Relaxed structures: amorphous Si68Al25Y7 oxynitride with 13% N

A learned potential made each cell by melting and quenching, and set its density. DFT then relaxed only the atoms.

A cell of the glass (Al7N7O43Si20Y2), relaxed in r2SCAN:
79
Lattice="10.2162 0 0 0 10.2162 0 0 0 10.2162" pbc="T T T"
O 7.256 5.329 0.158
Si 0.088 2.727 0.348
O 0.455 8.902 0.588
N 9.791 4.381 0.676
N 5.183 6.717 1.202
Al 4.5 8.369 1.335
O 8.241 0.133 1.598
Al 6.543 0.706 1.757
O 2.873 8.472 1.933
Si 1.344 8.822 1.927
O 0.095 2.487 1.988
Al 4.733 5.454 2.337
Si 9.756 4.015 2.362
O 5.631 9.479 2.447
O 6.307 2.152 2.608
O 1.001 0.034 2.691
O 3.146 5.066 2.707
O 8.31 3.951 3.032
O 0.548 7.802 2.976
O 2.318 2.612 3.107
O 5.858 4.639 3.268
Si 6.836 3.397 3.433
N 0.592 4.916 3.397
Si 2.187 4.16 3.595
Si 1.622 1.252 3.654
Si 6.245 9.139 3.946
O 7.421 8.048 3.973
Si 0.567 6.523 4.06
Y 9.389 9.456 4.138
O 7.11 0.296 4.389
O 2.726 0.493 4.518
O 0.297 1.571 4.542
O 9.5 7.065 4.89
O 5.026 8.827 4.938
O 1.871 6.651 5.039
N 6.878 3.034 5.139
O 2.507 4.159 5.189
Al 7.828 6.944 5.449
Si 6.647 1.396 5.641
O 6.258 6.038 5.609
Al 3.932 10.134 5.562
O 5.11 1.127 5.942
Si 6.68 4.497 6.077
O 0.162 9.838 6.112
O 8.302 5.047 6.183
Si 2.21 5.457 6.163
Al 0.301 1.42 6.303
O 7.636 8.264 6.647
O 7.686 0.778 6.791
O 9.758 2.845 6.824
O 0.738 5.209 6.849
O 3.178 9.115 6.783
Y 4.923 7.561 6.995
Si 9.582 4.399 7.061
N 3.51 5.806 7.16
Al 1.518 9.418 7.211
O 5.697 4.09 7.287
O 1.654 1.09 7.542
Si 7.532 9.544 7.632
O 3.138 3.338 7.976
Si 4.257 4.534 8.012
O 5.904 9.64 7.989
O 0.813 8.344 8.331
O 8.979 4.641 8.509
Si 2.571 1.989 8.634
O 5.962 6.928 8.694
O 3.899 1.144 8.988
N 8.574 9.48 9.03
Si 5.198 0.178 9.308
Si 9.893 8.372 9.451
O 4.725 4.81 9.557
O 1.529 2.396 9.843
O 9.303 6.914 9.813
O 9.203 1.755 9.887
Si 8.805 5.374 9.92
Si 5.803 6.018 9.991
N 6.494 0.878 10.14
O 4.493 9.206 10.087
Si 8.185 0.508 10.19

A cell of the glass (Al8N6O44Si19Y2), relaxed in r2SCAN:
79
Lattice="10.1884 0 0 0 10.1884 0 0 0 10.1884" pbc="T T T"
N 6.578 9.182 0.128
O 7.991 1.636 0.234
O 9.621 9.555 0.312
Si 3.371 5.287 0.48
O 2.055 4.321 0.719
O 2.995 6.848 0.702
Si 7.192 0.419 0.901
Al 9.525 6.147 1.131
O 2.097 9.359 1.305
Si 2.243 0.793 1.436
O 4.564 4.747 1.429
O 5.97 1.239 1.599
O 0.614 7.283 1.686
Al 6.805 8.219 1.72
O 8.36 7.336 1.75
Si 2.164 7.802 1.755
Al 9.486 8.822 1.89
O 1.184 1.883 2.015
O 9.716 4.506 2.03
O 7.198 4.722 2.042
Al 1.194 3.633 2.157
O 7.846 9.758 2.192
O 5.687 6.89 2.3
O 3.564 0.958 2.376
Si 5.713 5.229 2.447
Si 5.085 0.685 2.806
Si 8.396 4.224 3.024
O 5.409 9.234 2.975
O 2.936 7.651 3.156
O 0.096 9.49 3.263
O 8.156 2.638 3.358
Al 4.597 7.763 3.515
O 1.716 4.271 3.658
O 5.423 4.771 3.938
Al 9.782 0.537 4.25
N 5.635 1.35 4.295
O 8.565 5.088 4.363
Si 7.236 1.945 4.555
O 8.127 0.58 4.888
O 5.433 7.277 4.978
O 0.5 1.623 5.137
O 3.115 1.723 5.11
Si 1.808 4.943 5.114
O 8.538 7.587 5.159
O 3.223 5.583 5.45
Al 4.934 5.585 5.393
O 0.597 6.009 5.364
Si 9.17 6.142 5.479
Y 6.963 8.882 5.48
Si 4.558 1.267 5.714
O 7.274 3.04 5.72
O 4.434 9.743 5.948
Si 1.784 2.074 5.971
O 1.614 3.725 6.26
O 5.652 4.797 6.907
N 5.124 2.044 7.028
Si 6.309 3.166 7.047
O 8.758 5.756 7.024
Si 4.482 8.909 7.384
N 1.954 1.565 7.535
O 4.304 7.317 7.483
O 6.132 9.097 7.623
Al 5.134 5.951 8.246
O 8.911 0.7 8.254
O 7.375 3.048 8.285
N 8.597 8.254 8.336
Si 8.443 6.5 8.453
O 0.992 9.431 8.478
O 3.576 9.649 8.471
Si 2.206 0.325 8.589
Y 1.683 3.401 8.703
N 6.733 6.65 8.859
Si 6.948 8.37 8.898
Si 9.611 9.527 8.9
Si 8.564 2.145 8.981
O 9.895 3.013 9.147
O 3.828 5.069 9.125
O 9.391 5.904 9.621
O 2.343 1.204 10.017

A cell of the glass (Al7N7O45Si21Y2), relaxed in r2SCAN:
82
Lattice="10.3498 0 0 0 10.3498 0 0 0 10.3498" pbc="T T T"
Si 1.556 4.948 0.022
Y 10.019 7.886 0.106
Si 4.056 8.389 0.202
N 8.123 6.957 0.527
O 7.064 9.497 0.641
O 4.293 9.933 0.579
O 1.468 0.577 0.853
Al 3.274 0.898 0.893
O 3.471 7.607 1.507
O 7.615 1.602 1.609
O 1.473 5.216 1.603
Si 7.767 0.028 1.759
O 9.412 9.917 1.762
O 7.177 4.691 1.913
Si 7.564 6.26 1.981
Si 0.661 10.208 2.073
O 1.32 8.729 2.277
O 6.327 7.22 2.397
O 3.33 1.603 2.473
Al 7.529 3.121 2.495
Al 2.485 4.987 3.02
Si 2.752 8.036 2.997
O 8.815 6.452 3.09
O 9.092 3.126 3.238
O 6.954 9.976 3.178
O 0.89 0.849 3.329
O 4.174 9.122 3.291
Si 2.185 1.825 3.539
O 3.927 4.138 3.54
Al 5.911 8.444 3.512
O 2.591 6.577 3.649
O 6.132 2.598 3.7
O 1.48 3.325 3.664
Si 10.215 3.418 4.284
Al 6.464 0.921 4.367
Si 5.163 3.767 4.476
Si 9.401 6.318 4.593
Si 3.655 9.97 4.695
O 10.265 4.94 4.78
O 6.193 4.97 4.79
N 2.377 8.911 4.789
O 2.915 1.287 4.924
O 0.089 7.501 4.915
O 6.092 7.658 5.02
N 5.183 0.002 5.289
O 7.78 1.193 5.405
O 10.243 2.319 5.463
Si 6.605 6.306 5.687
O 8.233 6.305 5.692
Si 1.024 8.523 5.728
O 0.045 9.838 5.914
O 4.705 3.218 5.987
Si 0.056 1.025 6.413
Al 3.173 2.018 6.7
Si 7.621 1.59 6.956
Si 5.222 10.193 7.015
O 1.464 1.291 7.134
O 7.31 3.132 7.163
N 5.995 5.966 7.24
O 1.339 7.921 7.243
O 5.072 8.626 7.336
Al 5.862 4.084 7.354
O 3.958 0.693 7.498
O 6.569 0.527 7.626
N 9.143 1.044 7.65
O 2.739 3.268 7.869
O 3.538 6.559 7.958
Si 5.088 7.157 8.061
Si 2.221 7.317 8.464
Si 9.089 9.898 8.488
N 8.23 8.576 8.844
O 5.195 3.588 8.86
Si 3.662 3.457 9.192
Y 1.059 1.783 9.253
O 0.112 9.871 9.299
O 1.194 6.386 9.46
O 2.758 8.44 9.495
N 5.443 7.666 9.716
O 0.619 3.749 9.896
O 3.203 2.121 10.037
O 3.13 4.721 10.053
Si 7.112 8.094 10.08

A cell of the glass (Al7N7O43Si20Y2), relaxed in r2SCAN:
79
Lattice="10.2162 0 0 0 10.2162 0 0 0 10.2162" pbc="T T T"
O 4.919 0.757 0.04
O 3.012 9.056 0.189
O 1.289 7.007 0.393
O 7.192 2.131 0.478
O 9.588 1.277 0.676
Si 1.492 8.634 0.669
O 8.028 9.393 0.674
O 9.17 3.874 0.926
O 6.721 5.906 0.923
O 5.537 8.583 0.95
Si 5.791 1.589 1.158
O 2.94 5.093 1.159
Si 8.59 2.383 1.28
Y 8.633 6.305 1.847
Si 6.781 9.245 1.794
N 5.255 2.793 2.225
Y 5.125 4.952 2.173
O 1.092 8.858 2.205
N 6.186 0.476 2.45
O 0.689 4.933 2.62
Si 2.25 5.387 2.718
O 8.589 2.493 2.884
O 2.728 6.891 2.928
O 7.364 8.258 2.98
Si 5.565 1.731 3.591
O 8.211 4.975 3.604
Al 9.882 3.884 3.698
O 3.249 4.581 3.741
Al 1.791 8.174 3.694
O 0.212 2.16 4.203
O 5.657 5.495 4.352
Al 8.45 1.597 4.532
O 4.202 1.675 4.481
O 6.757 1.986 4.633
O 0.688 7.14 4.663
O 2.655 9.209 4.708
Al 7.425 8.616 4.82
Si 7.259 5.492 4.911
O 8.545 10.056 5.098
O 0.266 4.539 5.218
Al 4.075 4.971 5.295
N 7.957 6.954 5.372
Si 0.681 1.971 5.747
Si 0.712 5.976 5.763
Si 3.724 2.111 6.001
O 2.122 2.635 5.974
O 6.193 8.895 6.074
O 7.199 4.489 6.179
O 2.43 5.851 6.234
O 0.829 0.346 6.319
N 9.224 1.936 6.314
Al 2.527 9.686 6.327
N 4.594 3.573 6.421
Si 9.373 0.008 6.708
O 3.599 0.759 6.863
O 4.672 6.862 6.9
Si 8.613 7.197 6.952
O 9.361 8.635 6.98
O 9.971 6.229 7.087
Si 6.115 3.774 7.224
Si 3.111 6.877 7.405
Si 5.856 8.012 7.386
O 2.416 8.296 7.4
O 6.847 2.362 7.632
Si 8.428 2.124 7.829
N 7.244 7.218 8.038
N 8.848 0.54 8.368
O 9.13 3.378 8.589
O 6.125 4.645 8.599
O 5.048 8.805 8.604
O 3.065 6.116 8.853
Al 7.066 5.913 9.334
O 1.029 4.598 9.609
Si 9.649 4.426 9.663
O 8.861 5.836 9.73
O 0.337 9.292 9.935
Si 9.2 10.185 9.978
Si 2.099 5.719 10.072
Si 4.587 9.364 10.066

A cell of the glass (Al8N6O44Si19Y2), relaxed in r2SCAN:
79
Lattice="10.1884 0 0 0 10.1884 0 0 0 10.1884" pbc="T T T"
O 10.166 3.163 0.098
O 3.987 4.307 0.153
O 9.41 7.809 0.237
Si 8.865 9.326 0.233
Si 0.102 4.772 0.341
Y 5.091 8.442 0.394
Al 3.315 1.168 0.588
Al 8.104 6.756 0.671
N 7.277 9.229 0.803
O 9.929 0.062 1.116
O 8.896 5.201 1.094
Y 7.632 3.313 1.208
O 1.419 5.236 1.168
O 4.375 6.687 1.304
Si 4.515 5.087 1.486
O 2.523 1.687 1.994
O 6.09 4.826 2.049
O 7.452 7.206 2.347
O 7.447 1.602 2.384
Si 7.428 8.902 2.444
Si 1.953 4.971 2.696
Si 0.036 9.951 2.693
N 3.591 4.433 2.824
O 1.255 8.884 2.835
O 1.012 3.703 3.153
O 8.813 9.31 3.233
N 6.01 9.583 3.18
Si 1.673 2.193 3.265
O 5.102 2.144 3.38
Al 6.681 5.968 3.414
O 0.48 1.11 3.508
Si 6.381 1.132 3.461
O 1.894 6.396 3.47
Si 2.074 7.956 3.87
Si 4.106 3.267 4.015
O 3.572 8.568 4.12
O 5.614 7.044 4.241
Si 5.217 8.585 4.372
O 2.765 2.432 4.478
O 7.738 5.181 4.476
O 7 1.245 4.955
O 4.839 3.989 5.298
O 1.334 8.092 5.301
N 5.684 9.293 5.881
Al 8.138 5.251 6.13
Si 6.963 0.255 6.234
O 8.557 9.985 6.429
O 9.796 4.956 6.544
O 7.069 3.798 6.85
Si 5.364 4.068 6.841
Si 1.486 7.825 6.859
O 7.533 6.57 7.146
O 1.78 6.292 7.238
Al 4.526 8.994 7.217
O 2.74 8.72 7.446
O 5.216 5.547 7.522
O 0.144 8.377 7.544
Si 9.644 9.842 7.623
N 6.659 1.222 7.65
Si 0.698 5.154 7.669
O 9.249 2.434 7.801
O 4.139 0.397 7.88
N 4.548 3.019 7.853
O 0.841 0.606 7.952
Si 7.675 2.609 7.963
O 1.61 3.815 8.08
Si 6.311 6.602 8.17
O 5.358 7.973 8.373
Si 5.179 1.57 8.459
Al 2.487 0.065 8.571
Al 0.568 2.358 8.758
Al 3.221 3.531 8.979
O 8.825 10.021 8.976
O 0.061 5.541 9.105
O 2.372 1.903 9.394
O 7.2 3.139 9.386
O 6.77 6.466 9.733
O 4.952 1.434 10.087
O 3.107 9.685 10.171

A cell of the glass (Al7N7O45Si21Y2), relaxed in r2SCAN:
82
Lattice="10.3498 0 0 0 10.3498 0 0 0 10.3498" pbc="T T T"
O 8.969 1.741 0.086
O 4.43 5.351 0.135
O 4.543 0.343 0.275
Al 5.255 2.059 0.399
O 3.791 2.909 0.499
Si 5.327 9.237 0.54
O 1.836 4.718 0.568
O 1.777 1.023 0.743
O 8.166 4.761 0.69
Al 8.14 3.042 0.987
N 4.361 8.114 1.218
O 6.699 9.582 1.339
N 8.381 7.501 1.557
O 6.437 2.612 1.675
N 2.006 7.223 1.725
Si 8.683 5.807 1.821
Si 1.491 5.623 1.892
Y 0.262 1.205 2.052
O 10.253 5.572 2.095
O 9.24 2.973 2.5
Si 3.272 8.078 2.541
Si 7.547 8.702 2.491
O 2.153 4.765 3.097
O 8.047 5.244 3.24
O 2.991 9.524 3.209
O 8.591 9.816 3.153
Al 5.989 3.124 3.33
O 2.033 2.026 3.425
O 4.349 3.389 3.635
O 6.57 8.067 3.609
O 4.031 7.175 3.688
Si 2.744 3.451 3.789
Si 8.761 3.887 3.83
O 0.61 10.203 3.81
Al 2.351 0.413 4.344
N 7.42 3.01 4.414
Si 9.524 10.033 4.546
Si 5.317 7.593 4.578
O 9.98 4.258 4.879
O 4.011 0.937 5.113
N 6.874 0.319 5.389
O 2.263 3.716 5.382
O 5.735 6.257 5.407
N 9.355 1.192 5.487
O 4.858 8.865 5.508
Si 7.72 1.794 5.557
Si 5.244 0.075 5.744
O 9.232 8.94 5.674
Si 0.79 4.168 6.026
O 1.654 0.837 6.055
Al 7.87 9.551 6.626
Si 0.257 1.349 6.705
O 4.982 3.928 6.689
Si 5.111 5.506 6.718
O 3.599 6.15 6.842
Y 3.479 2.34 6.987
O 7.394 2.437 7.025
O 0.454 2.949 7.028
O 1.105 5.453 7.002
O 6.875 8.219 7
O 5.246 0.781 7.31
Si 2.474 5.7 7.883
Si 6.636 1.409 8.041
O 5.873 6.109 8.085
O 10.283 0.73 8.196
N 7.729 0.143 8.32
Si 6.616 7.522 8.374
O 2.866 4.257 8.608
O 2.955 1.311 8.717
O 2.638 6.802 9.125
Si 9.066 0.522 9.288
O 7.943 7.473 9.256
O 6.23 2.22 9.36
O 5.489 8.277 9.423
O 2.378 9.244 9.797
Si 2.755 0.428 9.995
O 0.035 7.258 9.99
Al 4.249 6.998 10.115
Si 3.252 4.278 10.253
Al 1.623 7.788 10.322
Si 9.017 7.982 10.343
O 9.358 9.598 10.311
